Relaxed crystal structures

Ba2CaIrO6 (Fm-3m), relaxed in r2SCAN:
{"group": "Fm-3m", "cell": {"a": 8.37}, "sites": [["Ba", "8c", 0.25, 0.25, 0.25], ["Ca", "4a", 0, 0, 0], ["Ir", "4b", 0.5, 0.5, 0.5], ["O", "24e", 0.2698, 0, 0]]}

Ba2TiReO6 (Fm-3m), relaxed in r2SCAN:
{"group": "Fm-3m", "cell": {"a": 8.035}, "sites": [["Ba", "8c", 0.25, 0.25, 0.25], ["Ti", "4a", 0, 0, 0], ["Re", "4b", 0.5, 0.5, 0.5], ["O", "24e", 0.2485, 0, 0]]}

Ba2ZrReO6 (Fm-3m), relaxed in r2SCAN:
{"group": "Fm-3m", "cell": {"a": 8.246}, "sites": [["Ba", "8c", 0.25, 0.25, 0.25], ["Zr", "4a", 0, 0, 0], ["Re", "4b", 0.5, 0.5, 0.5], ["O", "24e", 0.2545, 0, 0]]}

Ba2TaWO6 (Fm-3m), relaxed in r2SCAN:
{"group": "Fm-3m", "cell": {"a": 8.171}, "sites": [["Ba", "8c", 0.25, 0.25, 0.25], ["Ta", "4a", 0, 0, 0], ["W", "4b", 0.5, 0.5, 0.5], ["O", "24e", 0.2463, 0, 0]]}

Ba2ScOsO6 (Fm-3m), relaxed in HSE06:
{"group": "Fm-3m", "cell": {"a": 8.135}, "sites": [["Ba", "8c", 0.25, 0.25, 0.25], ["Sc", "4a", 0, 0, 0], ["Os", "4b", 0.5, 0.5, 0.5], ["O", "24e", 0.2588, 0, 0]]}
